Relaxed point defects in HfO2 (P42/mnm)

Each is one defect in a periodic cell, named by the atoms that it adds and removes. Nearby atoms may have rearranged, and its site needn't be the most stable one. Unless it was free, the lattice is the bulk crystal's, which may come from another functional.

One interstitial He atom (HeHf4O8), relaxed in r2SCAN with the lattice free:
13
Lattice="-9.6081 0.0192 0 14.4122 -0.0288 3.2123 -14.4218 4.9439 0" pbc="T T T"
He -7.161 0.043 0
Hf -9.649 0.14 0
O -12.896 1.534 0
O -8.278 1.76 0
O -10.86 3.251 0
O -15.85 3.496 0
Hf -19.097 4.89 0
O 3.863 0.924 1.525
O -13.393 4.067 1.525
Hf -7.167 2.501 1.606
Hf -2.363 2.491 1.606
O -0.941 0.934 1.687
O -8.589 4.058 1.687
